Relaxed structures from a DFT study of an adatom of Y on free-standing monolayer h-BN

They can include metastable forms and reference structures, such as a clean host or a free molecule. Learned potentials proposed many of the starting structures, and made any amorphous part.

A slab (B81N81Y, charge -2, net moment 1 μB), relaxed in r2SCAN+rVV10:
163
Lattice="22.4948 0 0 -11.2474 19.4811 0 0 0 16" pbc="T T F"
B 7.497 -0.001 6.628
B 9.998 -0.001 6.611
B 12.498 -0.001 6.628
N 7.499 1.443 6.635
N 9.998 1.443 6.618
N 12.497 1.443 6.636
B 8.747 2.164 6.626
B 11.249 2.164 6.627
N 6.249 3.607 6.649
N 8.748 3.607 6.627
N 11.248 3.607 6.628
B 7.497 4.328 6.633
B 9.998 4.329 6.625
B 12.499 4.328 6.635
N -2.499 5.777 6.645
N 0 5.777 6.643
N 2.5 5.774 6.64
N 4.999 5.772 6.633
N 7.498 5.772 6.626
N 9.998 5.772 6.624
N 12.498 5.772 6.628
N 14.997 5.772 6.636
N 17.496 5.774 6.643
B -3.748 6.494 6.629
B -1.25 6.494 6.627
B 1.249 6.494 6.627
B 3.748 6.493 6.626
B 6.247 6.493 6.625
B 8.748 6.494 6.625
B 11.248 6.494 6.626
B 13.748 6.493 6.627
B 16.248 6.493 6.629
N -3.749 7.939 6.599
N -1.25 7.939 6.594
N 1.25 7.939 6.597
N 3.749 7.937 6.606
N 6.248 7.937 6.617
N 8.748 7.937 6.627
N 11.248 7.937 6.628
N 13.747 7.937 6.619
N 16.247 7.937 6.609
B -4.998 8.658 6.597
B -2.499 8.659 6.587
B 0 8.659 6.586
B 2.499 8.658 6.594
B 4.998 8.659 6.609
B 7.498 8.659 6.625
B 9.998 8.66 6.634
B 12.498 8.659 6.627
B 14.997 8.659 6.612
N -4.998 10.102 6.584
N -2.499 10.102 6.57
N 0 10.102 6.569
N 2.499 10.102 6.582
N 4.998 10.101 6.606
N 7.498 10.101 6.634
N 9.998 10.101 6.649
N 12.498 10.101 6.636
N 14.998 10.101 6.609
B -6.248 10.823 6.597
B -3.749 10.823 6.574
B -1.25 10.823 6.565
B 1.25 10.823 6.572
B 3.749 10.823 6.594
B 6.248 10.824 6.626
B 13.747 10.824 6.629
N -6.247 12.265 6.6
N -3.748 12.265 6.57
N -1.249 12.266 6.56
N 1.249 12.266 6.569
N 3.748 12.265 6.597
N 6.247 12.265 6.64
N 13.749 12.265 6.643
B -7.497 12.988 6.629
B -4.998 12.987 6.588
B -2.499 12.987 6.566
B 0 12.987 6.565
B 2.499 12.987 6.586
B 4.998 12.988 6.626
N -7.494 14.428 6.645
N -4.996 14.429 6.595
N -2.498 14.43 6.57
N 0 14.43 6.57
N 2.497 14.429 6.594
N 4.995 14.428 6.642
B -6.248 15.152 6.628
B -3.749 15.152 6.587
B -1.25 15.152 6.573
B 1.25 15.152 6.586
B 3.749 15.152 6.626
N -6.244 16.593 6.644
N -3.747 16.594 6.599
N -1.249 16.594 6.584
N 1.248 16.594 6.598
N 3.745 16.593 6.643
B -4.999 17.316 6.628
B -2.499 17.316 6.596
B 0 17.316 6.596
B 2.5 17.316 6.628
N -4.997 18.758 6.642
N -2.499 18.759 6.608
N 0 18.759 6.608
N 2.498 18.758 6.642
N 5 1.443 6.688
N 14.996 1.443 6.689
B 3.743 2.161 6.721
B 6.246 2.163 6.657
B 13.75 2.163 6.658
B 16.252 2.161 6.723
N -1.25 3.617 6.718
N 1.251 3.613 6.714
N 3.749 3.608 6.687
N 13.747 3.607 6.651
N 16.247 3.608 6.69
N 18.745 3.613 6.717
B -2.499 4.33 6.695
B 0 4.33 6.693
B 2.497 4.328 6.681
B 4.996 4.327 6.656
B 15 4.327 6.659
B 17.499 4.328 6.685
B 8.748 10.826 6.657
B 11.248 10.826 6.658
N 8.748 12.266 6.687
N 11.248 12.265 6.689
B 7.498 12.99 6.681
B 9.998 12.994 6.721
B 12.498 12.99 6.684
N 7.494 14.427 6.713
N 12.502 14.427 6.717
B -8.746 15.152 6.696
B 6.247 15.152 6.692
N -8.74 16.59 6.72
N 6.241 16.59 6.716
B -7.497 17.315 6.695
B 4.998 17.315 6.693
N -7.493 18.757 6.716
N 4.994 18.757 6.715
B -6.25 19.479 6.683
B 3.751 19.479 6.683
N 2.501 1.444 6.781
N 17.495 1.444 6.781
B -1.249 2.17 6.812
B 1.244 2.165 6.788
B 18.752 2.165 6.79
N 9.998 14.429 6.781
B 8.744 15.157 6.786
B 11.252 15.157 6.79
B -9.992 17.314 6.814
B 7.493 17.313 6.809
B -8.75 19.475 6.789
B 6.251 19.475 6.788
N 0.001 1.46 6.859
N 19.995 1.46 6.861
N 8.734 16.586 6.857
N 11.262 16.586 6.863
N -9.982 18.752 6.862
N 7.484 18.752 6.858
N 9.998 18.759 6.942
B 0.009 0.005 7.022
B 19.987 0.005 7.013
B 9.998 17.307 7.016
Y 9.993 18.756 9.44

A slab (B81N81Y, charge -2, net moment 1 μB), relaxed in HSE06:
163
Lattice="22.4557 0 0 -11.2278 19.4472 0 0 0 16" pbc="T T F"
B -4.989 8.644 6.55
B -2.494 8.644 6.536
B 0 8.644 6.537
N -4.99 10.084 6.528
N -2.495 10.084 6.508
N 0 10.084 6.51
N 2.495 10.084 6.532
B -6.236 10.805 6.546
B -3.741 10.804 6.512
B -1.247 10.804 6.5
B 1.247 10.804 6.514
N -6.236 12.244 6.549
N -3.742 12.244 6.505
N -1.247 12.244 6.491
N 1.247 12.244 6.509
B -4.989 12.965 6.531
B -2.494 12.964 6.498
B 0 12.964 6.5
B 2.494 12.965 6.536
N -4.988 14.404 6.543
N -2.494 14.405 6.505
N 0 14.405 6.508
N 2.494 14.404 6.55
B -3.742 15.125 6.531
B -1.247 15.124 6.511
B 1.247 15.125 6.536
N -3.741 16.565 6.55
N -1.247 16.566 6.528
B -2.495 17.285 6.547
B 0 17.285 6.549
B 9.981 -0.002 6.572
N 7.485 1.44 6.607
N 9.981 1.44 6.585
N 12.476 1.44 6.611
B 6.234 2.158 6.638
B 8.732 2.159 6.597
B 11.229 2.159 6.599
B 13.727 2.158 6.643
N 6.238 3.601 6.629
N 8.733 3.601 6.599
N 11.228 3.601 6.601
N 13.724 3.601 6.632
B 4.986 4.319 6.64
B 7.483 4.32 6.609
B 9.981 4.321 6.598
B 12.478 4.32 6.611
B 14.975 4.319 6.643
N -2.495 5.766 6.627
N 0 5.766 6.627
N 2.495 5.764 6.621
N 4.99 5.762 6.609
N 7.485 5.762 6.599
N 9.981 5.762 6.596
N 12.476 5.762 6.601
N 14.971 5.762 6.611
N 17.466 5.764 6.622
B -3.741 6.483 6.602
B -1.247 6.484 6.601
B 1.246 6.483 6.601
B 3.74 6.482 6.6
B 6.236 6.482 6.598
B 8.732 6.483 6.598
B 11.229 6.483 6.598
B 13.725 6.482 6.599
B 16.221 6.482 6.601
N -3.742 7.924 6.556
N -1.247 7.925 6.551
N 1.248 7.924 6.556
N 3.743 7.923 6.57
N 6.238 7.923 6.586
N 8.733 7.923 6.599
N 11.228 7.923 6.599
N 13.723 7.923 6.585
N 16.218 7.923 6.568
B 2.494 8.644 6.551
B 4.989 8.644 6.574
B 7.485 8.645 6.598
B 9.981 8.646 6.608
B 12.477 8.645 6.596
B 14.972 8.644 6.572
N 4.99 10.084 6.569
N 7.485 10.084 6.609
N 9.981 10.084 6.628
N 12.476 10.084 6.606
N 14.971 10.084 6.565
B 3.742 10.805 6.551
B 6.237 10.806 6.599
B 8.733 10.808 6.639
B 11.228 10.808 6.637
B 13.724 10.806 6.595
N 3.742 12.244 6.556
N 6.236 12.244 6.62
N 13.725 12.244 6.614
B -7.484 12.966 6.593
B 4.989 12.966 6.6
N -7.482 14.403 6.618
N 4.987 14.403 6.626
B -6.236 15.125 6.592
B 3.742 15.125 6.6
N -6.234 16.564 6.618
N 1.247 16.565 6.555
N 3.739 16.564 6.626
B -4.99 17.285 6.594
B 2.495 17.285 6.601
N -4.988 18.726 6.615
N -2.495 18.726 6.566
N 0 18.726 6.568
N 2.494 18.726 6.622
B -3.744 19.445 6.596
B 1.249 19.445 6.6
N 4.991 1.44 6.678
N 14.97 1.44 6.685
B 3.736 2.157 6.722
B 16.225 2.157 6.729
N -1.247 3.61 6.736
N 1.248 3.607 6.723
N 3.743 3.602 6.68
N 16.218 3.602 6.685
N 18.713 3.607 6.726
B -2.494 4.323 6.699
B -0.001 4.323 6.698
B 2.492 4.321 6.676
B 17.469 4.321 6.679
N 8.732 12.244 6.679
N 11.229 12.244 6.677
B 7.484 12.968 6.675
B 9.981 12.973 6.721
B 12.477 12.968 6.67
N 7.481 14.402 6.722
N 12.48 14.402 6.717
B -8.731 15.126 6.689
B 6.236 15.126 6.697
N -8.725 16.562 6.727
N 6.23 16.562 6.735
B -7.484 17.285 6.69
B 4.989 17.285 6.699
N -7.48 18.724 6.718
N 4.985 18.724 6.726
B -6.24 19.444 6.672
B 3.745 19.444 6.679
N 2.497 1.441 6.798
N 17.464 1.441 6.805
B 1.241 2.161 6.813
B 18.72 2.161 6.818
N 9.981 14.403 6.798
B 8.729 15.131 6.813
B 11.232 15.131 6.809
B -9.975 17.283 6.844
B -8.735 19.44 6.81
B 6.241 19.44 6.818
N 0.002 1.458 6.906
N 19.96 1.458 6.909
B -1.247 2.167 6.85
N 8.718 16.556 6.906
N 11.243 16.556 6.903
B 7.48 17.283 6.85
N -9.964 18.719 6.903
N 7.47 18.719 6.91
N 9.981 18.727 7.005
B 0.008 0.004 7.072
B 19.953 0.004 7.077
B 9.981 17.277 7.076
Y 9.985 18.725 9.509

A slab (B81N81Y, charge +2, net moment 1 μB), relaxed in HSE06:
163
Lattice="22.4557 0 0 -11.2278 19.4472 0 0 0 16" pbc="T T F"
N -2.496 5.76 6.828
N 0.001 5.758 6.827
N 2.497 5.76 6.849
N 12.475 5.762 6.846
N 14.97 5.762 6.839
N 17.464 5.761 6.834
B -1.249 6.486 6.813
B 1.25 6.486 6.824
B 3.748 6.485 6.844
B 11.228 6.48 6.846
B 13.721 6.481 6.836
B 16.214 6.483 6.826
B 18.709 6.485 6.818
N -3.743 7.922 6.802
N -1.247 7.921 6.798
N 1.249 7.921 6.81
N 3.744 7.922 6.831
N 6.239 7.922 6.846
N 11.228 7.921 6.846
N 13.723 7.922 6.831
N 16.217 7.922 6.814
B -4.992 8.642 6.806
B -2.496 8.644 6.798
B 0.001 8.644 6.802
B 2.497 8.644 6.82
B 4.993 8.642 6.841
B 12.475 8.636 6.844
B 14.97 8.639 6.824
N -4.991 10.083 6.813
N -2.496 10.083 6.803
N 0.001 10.083 6.809
N 2.497 10.083 6.828
N 14.97 10.082 6.836
B -3.742 10.803 6.814
B -1.247 10.804 6.812
B 1.248 10.804 6.826
B 16.219 10.798 6.833
N -3.744 12.246 6.835
N -1.248 12.245 6.833
N 1.249 12.245 6.848
B -2.494 12.964 6.845
B 7.496 0.006 6.947
B 9.984 0.004 6.92
B 12.473 0.004 6.922
N 7.488 1.443 6.938
N 9.982 1.442 6.91
N 12.475 1.442 6.909
N 14.969 1.443 6.932
B -1.26 2.181 6.944
B 6.251 2.169 6.945
B 8.739 2.165 6.91
B 11.228 2.164 6.897
B 13.717 2.165 6.904
B 16.206 2.169 6.93
N -1.249 3.599 6.887
N 1.25 3.6 6.903
N 3.746 3.601 6.924
N 6.241 3.602 6.91
N 8.735 3.602 6.889
N 11.228 3.602 6.877
N 13.722 3.602 6.878
N 16.216 3.602 6.889
N 18.711 3.601 6.898
B 0.001 4.33 6.864
B 2.505 4.331 6.89
B 5 4.327 6.896
B 7.492 4.325 6.884
B 9.983 4.323 6.871
B 12.474 4.323 6.864
B 14.965 4.325 6.866
B 17.457 4.327 6.87
B 19.953 4.33 6.868
N 4.993 5.761 6.862
N 7.487 5.762 6.861
N 9.981 5.762 6.854
B 6.243 6.483 6.853
B 8.736 6.481 6.853
N 8.734 7.921 6.852
B 7.487 8.639 6.855
B 9.981 8.636 6.857
N 4.992 10.083 6.853
N 7.487 10.082 6.873
N 9.981 10.081 6.881
N 12.475 10.081 6.865
B 3.743 10.802 6.85
B 6.238 10.798 6.876
B 8.733 10.792 6.894
B 11.228 10.79 6.893
B 13.724 10.793 6.863
N -6.239 12.244 6.858
N 3.745 12.245 6.875
N 6.24 12.244 6.908
N 8.735 12.242 6.935
N 11.228 12.24 6.94
N 13.722 12.242 6.898
B 12.478 12.943 6.943
B -4.988 12.961 6.857
B 0 12.965 6.851
B 2.494 12.964 6.873
B 4.988 12.96 6.905
B 7.482 12.951 6.94
B 14.974 12.952 6.891
N -7.487 14.405 6.924
N -4.993 14.407 6.888
N -2.496 14.407 6.874
N 0 14.407 6.878
N 2.497 14.407 6.901
N 4.993 14.407 6.937
B -6.229 15.121 6.919
B -3.738 15.126 6.894
B -1.246 15.127 6.886
B 1.246 15.126 6.899
B 3.738 15.125 6.93
N -3.742 16.568 6.925
N -1.247 16.568 6.908
N 1.248 16.568 6.919
B -2.489 17.289 6.921
B 0 17.289 6.915
B 2.49 17.289 6.937
N -2.494 18.729 6.931
N 0 18.729 6.921
N 2.494 18.729 6.94
B 5.011 0.011 7.013
B 14.96 0.006 6.951
B 17.445 0.011 7.007
N 0.001 1.445 6.959
N 2.497 1.441 7.05
N 4.994 1.443 6.995
N 17.463 1.443 6.976
N 19.96 1.441 7.015
B 1.261 2.181 6.964
B 3.761 2.174 6.986
B 18.696 2.174 6.959
B 9.98 12.942 6.965
N 7.488 14.404 6.979
N 9.983 14.402 7.026
N 12.475 14.403 6.999
B 6.23 15.12 6.969
B 8.724 15.101 7.008
B 13.733 15.102 6.962
N -8.731 16.567 6.989
N -6.237 16.569 6.964
N 3.743 16.568 6.953
N 6.238 16.569 7.002
N 8.732 16.566 7.031
B -9.946 17.268 7.003
B -7.459 17.29 7.005
B -4.976 17.29 6.955
B 4.977 17.29 6.981
B 7.459 17.29 7.03
B 9.949 17.27 6.994
N -4.988 18.73 6.976
N 4.988 18.73 6.986
B 0 0.046 7.05
B 2.533 0.023 7.12
B 19.925 0.023 7.088
B 11.229 15.084 7.057
N 11.228 16.577 7.142
N -7.483 18.73 7.074
N 7.484 18.73 7.067
N -9.988 18.719 7.235
N 9.988 18.72 7.185
Y 11.203 17.961 9.202

A slab (B81N81Y, charge +1, net moment 2 μB), relaxed in HSE06:
163
Lattice="22.4557 0 0 -11.2278 19.4472 0 0 0 16" pbc="T T F"
B -1.245 10.802 6.747
N -1.245 12.243 6.744
B -2.492 12.963 6.748
B 0.002 12.963 6.748
B 7.492 0.001 6.808
B 9.984 0 6.783
B 12.476 0 6.794
B 14.967 0.001 6.836
N 7.488 1.44 6.809
N 9.983 1.439 6.785
N 12.477 1.44 6.795
N 14.971 1.44 6.836
B 6.246 2.162 6.825
B 8.738 2.161 6.791
B 11.23 2.161 6.785
B 13.722 2.161 6.809
N 1.251 3.599 6.845
N 3.746 3.599 6.835
N 6.241 3.6 6.809
N 8.736 3.6 6.785
N 11.23 3.6 6.781
N 13.724 3.6 6.799
N 16.219 3.6 6.834
B -2.498 4.325 6.846
B 0.002 4.324 6.833
B 2.502 4.325 6.827
B 4.997 4.323 6.81
B 7.491 4.321 6.789
B 9.983 4.321 6.778
B 12.476 4.321 6.784
B 14.969 4.322 6.806
B 17.463 4.323 6.833
N -2.494 5.759 6.813
N 0.002 5.758 6.806
N 2.498 5.759 6.802
N 4.993 5.76 6.792
N 7.488 5.76 6.78
N 9.983 5.76 6.773
N 12.477 5.76 6.777
N 14.972 5.76 6.789
N 17.467 5.76 6.805
B -3.743 6.482 6.797
B -1.247 6.482 6.796
B 1.251 6.482 6.792
B 3.747 6.482 6.788
B 6.242 6.481 6.78
B 8.736 6.48 6.774
B 11.23 6.48 6.773
B 13.724 6.48 6.778
B 16.218 6.481 6.788
N -3.741 7.92 6.774
N -1.246 7.92 6.773
N 1.25 7.92 6.773
N 3.746 7.92 6.774
N 6.241 7.921 6.774
N 8.735 7.921 6.775
N 11.23 7.921 6.776
N 13.725 7.921 6.774
N 16.219 7.921 6.773
B -4.989 8.641 6.767
B -2.494 8.641 6.765
B 0.002 8.642 6.764
B 2.498 8.642 6.767
B 4.993 8.641 6.772
B 7.488 8.639 6.776
B 9.983 8.638 6.78
B 12.477 8.638 6.779
B 14.972 8.639 6.773
N -4.989 10.081 6.76
N -2.493 10.081 6.751
N 0.002 10.081 6.751
N 2.498 10.081 6.759
N 4.993 10.082 6.771
N 7.488 10.081 6.784
N 9.983 10.081 6.796
N 12.477 10.081 6.794
N 14.972 10.081 6.776
B -6.235 10.799 6.77
B -3.74 10.801 6.753
B 1.25 10.802 6.752
B 3.745 10.801 6.765
B 6.24 10.799 6.782
B 8.735 10.797 6.799
B 11.23 10.795 6.81
B 13.725 10.797 6.794
N -6.236 12.242 6.779
N -3.741 12.243 6.752
N 1.25 12.243 6.751
N 3.746 12.243 6.77
N 6.241 12.242 6.795
N 8.736 12.242 6.823
N 11.23 12.242 6.845
N 13.724 12.242 6.818
B -7.481 12.957 6.808
B -4.986 12.961 6.768
B 2.497 12.963 6.763
B 4.991 12.961 6.788
B 7.485 12.957 6.818
N -7.482 14.402 6.829
N -4.988 14.404 6.78
N -2.493 14.404 6.755
N 0.003 14.404 6.754
N 2.498 14.404 6.773
N 4.994 14.405 6.803
N 7.488 14.403 6.839
B -6.23 15.121 6.812
B -3.738 15.124 6.772
B -1.244 15.124 6.757
B 1.249 15.124 6.767
B 3.742 15.124 6.796
B 6.235 15.121 6.831
N -6.233 16.565 6.836
N -3.74 16.565 6.787
N -1.245 16.565 6.767
N 1.25 16.565 6.778
N 3.745 16.566 6.814
B -4.981 17.286 6.818
B -2.49 17.286 6.779
B 0.002 17.286 6.774
B 2.494 17.286 6.8
B 4.985 17.286 6.848
N -4.988 18.726 6.833
N -2.493 18.726 6.788
N 0.002 18.726 6.781
N 2.497 18.726 6.809
B 0.006 0.026 6.927
B 5.002 0.003 6.871
B 17.457 0.004 6.906
N 0.001 1.442 6.881
N 2.498 1.439 6.91
N 4.994 1.439 6.861
N 17.466 1.44 6.9
N 19.961 1.438 6.95
B -1.254 2.171 6.895
B 1.258 2.171 6.875
B 3.755 2.165 6.867
B 16.213 2.163 6.856
B 18.705 2.166 6.904
N -1.247 3.599 6.859
N 18.714 3.599 6.863
B 9.982 12.952 6.854
B 12.479 12.953 6.855
N 9.983 14.403 6.899
N 12.477 14.404 6.907
B -8.722 15.113 6.875
B 8.728 15.112 6.87
N -8.722 16.559 6.895
N 6.239 16.566 6.86
N 8.73 16.563 6.885
B -7.469 17.283 6.883
B 7.473 17.286 6.899
B 9.961 17.266 6.94
N -7.483 18.726 6.922
N 4.992 18.727 6.866
B 2.518 0.011 6.965
B 19.941 0.011 7.006
B 11.23 15.1 6.95
N 11.227 16.571 7.032
B -9.953 17.268 6.974
N -9.986 18.725 7.046
N 7.487 18.727 6.954
N 9.991 18.721 7.088
Y 11.237 18.008 9.256

A slab (B81N81Y, charge +1, net moment 2 μB), relaxed in HSE06:
163
Lattice="22.4557 0 0 -11.2278 19.4472 0 0 0 16" pbc="T T F"
B 7.491 0.003 6.811
B 9.982 0.002 6.792
B 12.474 0.002 6.799
B 14.966 0.003 6.829
N 7.487 1.442 6.812
N 9.981 1.442 6.794
N 12.476 1.441 6.802
N 14.97 1.441 6.83
B 6.245 2.165 6.827
B 8.737 2.163 6.799
B 11.229 2.162 6.796
B 13.721 2.163 6.813
B 16.212 2.164 6.844
N -1.248 3.602 6.837
N 1.249 3.601 6.834
N 3.745 3.601 6.833
N 6.24 3.602 6.812
N 8.734 3.602 6.796
N 11.228 3.602 6.797
N 13.723 3.602 6.812
N 16.217 3.602 6.832
N 18.712 3.601 6.845
B -2.499 4.327 6.831
B 0 4.327 6.821
B 2.5 4.327 6.822
B 4.995 4.325 6.812
B 7.489 4.324 6.798
B 9.982 4.322 6.794
B 12.475 4.322 6.803
B 14.968 4.323 6.818
B 17.461 4.325 6.83
N -2.496 5.762 6.812
N 0 5.761 6.802
N 2.496 5.762 6.8
N 4.992 5.762 6.794
N 7.487 5.762 6.791
N 9.981 5.762 6.795
N 12.476 5.762 6.804
N 14.97 5.762 6.813
N 17.465 5.762 6.817
B -3.745 6.484 6.808
B -1.248 6.485 6.798
B 1.249 6.485 6.791
B 3.746 6.484 6.789
B 6.24 6.483 6.789
B 8.735 6.482 6.793
B 11.228 6.481 6.801
B 13.722 6.482 6.808
B 16.216 6.483 6.811
N -3.743 7.923 6.798
N -1.248 7.922 6.785
N 1.248 7.922 6.777
N 3.744 7.923 6.778
N 6.239 7.923 6.785
N 8.734 7.923 6.798
N 11.228 7.922 6.809
N 13.723 7.922 6.811
N 16.218 7.923 6.807
B -4.991 8.643 6.8
B -2.496 8.644 6.786
B 0 8.644 6.775
B 2.496 8.644 6.773
B 4.992 8.643 6.78
B 7.486 8.641 6.795
B 9.981 8.64 6.81
B 12.475 8.64 6.816
B 14.97 8.641 6.811
N -4.991 10.084 6.797
N -2.496 10.084 6.779
N 0 10.083 6.768
N 2.496 10.083 6.769
N 4.991 10.083 6.782
N 7.486 10.083 6.805
N 9.981 10.083 6.827
N 12.475 10.083 6.83
N 14.97 10.083 6.815
B -6.237 10.801 6.806
B -3.743 10.803 6.786
B -1.248 10.804 6.771
B 1.248 10.804 6.766
B 3.743 10.803 6.776
B 6.238 10.801 6.798
B 8.733 10.799 6.826
B 11.228 10.797 6.842
B 13.723 10.798 6.828
N -6.239 12.244 6.81
N -3.744 12.245 6.784
N -1.248 12.245 6.769
N 1.248 12.245 6.767
N 3.744 12.245 6.781
N 6.239 12.244 6.811
N 13.722 12.243 6.841
B -7.483 12.958 6.827
B -4.989 12.963 6.796
B -2.495 12.965 6.776
B 0 12.965 6.767
B 2.495 12.965 6.775
B 4.989 12.963 6.8
B 7.483 12.958 6.839
N -7.486 14.405 6.832
N -4.992 14.407 6.798
N -2.496 14.406 6.778
N 0 14.406 6.771
N 2.496 14.406 6.782
N 4.991 14.406 6.812
B -6.233 15.123 6.815
B -3.74 15.126 6.79
B -1.247 15.126 6.775
B 1.247 15.126 6.778
B 3.74 15.125 6.801
B 6.233 15.123 6.839
N -8.73 16.565 6.848
N -6.237 16.568 6.829
N -3.743 16.568 6.799
N -1.248 16.567 6.781
N 1.248 16.567 6.786
N 3.742 16.567 6.813
B -4.983 17.289 6.819
B -2.492 17.288 6.791
B 0 17.288 6.784
B 2.492 17.288 6.801
B 4.983 17.288 6.839
N -4.989 18.729 6.829
N -2.494 18.728 6.796
N 0 18.728 6.79
N 2.495 18.728 6.809
B -0.005 0.029 6.919
B 5.001 0.006 6.863
B 17.456 0.004 6.88
N 0.001 1.446 6.86
N 2.497 1.44 6.91
N 4.992 1.442 6.86
N 17.465 1.441 6.874
N 19.961 1.44 6.901
B -1.254 2.173 6.861
B 1.255 2.173 6.866
B 3.753 2.167 6.866
B 18.704 2.167 6.872
N 8.734 12.244 6.85
N 11.228 12.243 6.873
B 9.98 12.954 6.882
B 12.476 12.953 6.87
N 7.485 14.403 6.856
N 9.982 14.406 6.925
N 12.475 14.405 6.9
B -8.727 15.113 6.856
B 8.725 15.115 6.892
N 6.236 16.567 6.856
N 8.724 16.561 6.901
B -9.958 17.27 6.893
B -7.47 17.289 6.857
B 7.472 17.285 6.89
N -7.484 18.729 6.903
N 4.99 18.728 6.851
N 7.486 18.728 6.92
B 2.518 0.012 6.961
B 19.941 0.012 6.95
B 11.229 15.101 6.957
N 11.233 16.574 7.029
B 9.954 17.274 6.963
N -9.986 18.721 7.049
N 9.989 18.726 7.02
Y 11.248 17.998 9.234

A slab (B81N81Y, net moment 1 μB), relaxed in HSE06:
163
Lattice="22.4557 0 0 -11.2278 19.4472 0 0 0 16" pbc="T T F"
B 7.484 0.002 0.035
B 9.979 0.001 0.025
B 12.473 0.001 0.03
N 7.484 1.442 0.037
N 9.979 1.442 0.026
N 12.474 1.442 0.03
N 14.969 1.442 0.05
B 6.237 2.163 0.048
B 8.731 2.162 0.03
B 11.226 2.162 0.027
B 13.721 2.162 0.037
N 6.236 3.603 0.043
N 8.731 3.603 0.03
N 11.226 3.602 0.026
N 13.721 3.602 0.033
N 16.216 3.602 0.049
B 4.989 4.323 0.048
B 7.484 4.323 0.035
B 9.979 4.323 0.027
B 12.473 4.323 0.028
B 14.968 4.323 0.036
N -2.497 5.764 0.045
N -0.002 5.764 0.048
N 2.494 5.764 0.045
N 4.989 5.764 0.038
N 7.484 5.763 0.032
N 9.979 5.763 0.027
N 12.474 5.763 0.026
N 14.969 5.763 0.029
N 17.464 5.763 0.036
B -3.745 6.484 0.034
B -1.249 6.484 0.039
B 1.246 6.485 0.04
B 3.741 6.484 0.037
B 6.236 6.484 0.033
B 8.731 6.483 0.03
B 11.226 6.483 0.027
B 13.721 6.483 0.026
B 16.216 6.484 0.029
N -3.745 7.924 0.022
N -1.25 7.924 0.025
N 1.246 7.925 0.027
N 3.741 7.924 0.029
N 6.236 7.924 0.031
N 8.731 7.924 0.032
N 11.226 7.924 0.03
N 13.721 7.924 0.025
N 16.216 7.924 0.022
B -4.992 8.644 0.02
B -2.497 8.645 0.02
B -0.002 8.645 0.022
B 2.493 8.645 0.025
B 4.988 8.644 0.03
B 7.483 8.644 0.034
B 9.978 8.644 0.035
B 12.473 8.644 0.03
B 14.968 8.644 0.024
N -4.992 10.085 0.016
N -2.497 10.085 0.012
N -0.002 10.085 0.014
N 2.493 10.085 0.02
N 4.988 10.085 0.03
N 7.483 10.084 0.039
N 9.978 10.084 0.044
N 12.474 10.084 0.037
N 14.969 10.085 0.025
B -6.24 10.805 0.022
B -3.745 10.805 0.013
B -1.25 10.805 0.011
B 1.245 10.805 0.016
B 3.74 10.805 0.026
B 6.235 10.804 0.038
B 8.731 10.804 0.049
B 11.226 10.804 0.048
B 13.721 10.804 0.035
N -6.24 12.246 0.025
N -3.745 12.246 0.013
N -1.25 12.246 0.009
N 1.245 12.246 0.015
N 3.74 12.245 0.028
N 6.235 12.245 0.046
N 13.721 12.245 0.044
B -7.487 12.965 0.04
B -4.992 12.966 0.021
B -2.497 12.966 0.011
B -0.002 12.966 0.012
B 2.493 12.966 0.023
B 4.988 12.965 0.041
N -7.487 14.406 0.049
N -4.992 14.407 0.025
N -2.497 14.407 0.013
N -0.002 14.407 0.013
N 2.493 14.406 0.026
B -6.24 15.127 0.041
B -3.745 15.127 0.021
B -1.25 15.127 0.014
B 1.245 15.127 0.021
B 3.74 15.126 0.041
N -6.239 16.568 0.049
N -3.745 16.567 0.025
N -1.249 16.567 0.017
N 1.245 16.567 0.024
N 3.74 16.567 0.047
B -4.992 17.288 0.04
B -2.497 17.288 0.022
B -0.002 17.288 0.021
B 2.493 17.288 0.036
N -4.991 18.728 0.044
N -2.497 18.728 0.026
N -0.002 18.728 0.023
N 2.493 18.728 0.038
B 2.498 0.003 0.119
B 4.99 0.002 0.064
B 14.968 0.001 0.053
B 17.46 0.002 0.098
N 2.494 1.443 0.109
N 4.989 1.442 0.064
N 17.464 1.442 0.087
N 19.959 1.442 0.136
N -0.001 1.45 0.145
B -1.248 2.168 0.124
B 1.249 2.167 0.111
B 3.742 2.163 0.079
B 16.215 2.163 0.062
B 18.709 2.164 0.097
N -1.25 3.605 0.084
N 1.247 3.605 0.078
N 3.741 3.603 0.063
N 18.711 3.603 0.07
B -2.497 4.325 0.067
B -0.001 4.325 0.071
B 2.495 4.325 0.062
B 17.463 4.323 0.051
N 8.73 12.245 0.064
N 11.226 12.245 0.065
B 7.482 12.963 0.063
B 9.978 12.964 0.08
B 12.474 12.964 0.064
N 4.987 14.406 0.05
N 7.481 14.404 0.079
N 9.978 14.405 0.11
N 12.474 14.405 0.083
B -8.734 15.125 0.074
B 6.234 15.125 0.073
B 8.728 15.121 0.112
B 11.227 15.122 0.119
N -8.734 16.567 0.086
N 6.234 16.566 0.086
N 8.724 16.562 0.147
B -9.977 17.285 0.137
B -7.485 17.288 0.074
B 4.986 17.287 0.069
B 7.479 17.283 0.125
N -7.486 18.729 0.083
N 4.988 18.728 0.071
N 7.483 18.727 0.136
B 0.008 0.014 0.23
B 19.947 0.008 0.185
N 11.229 16.564 0.163
B 9.973 17.272 0.231
N -9.978 18.727 0.163
N 9.98 18.728 0.29
Y 10.303 18.537 2.92
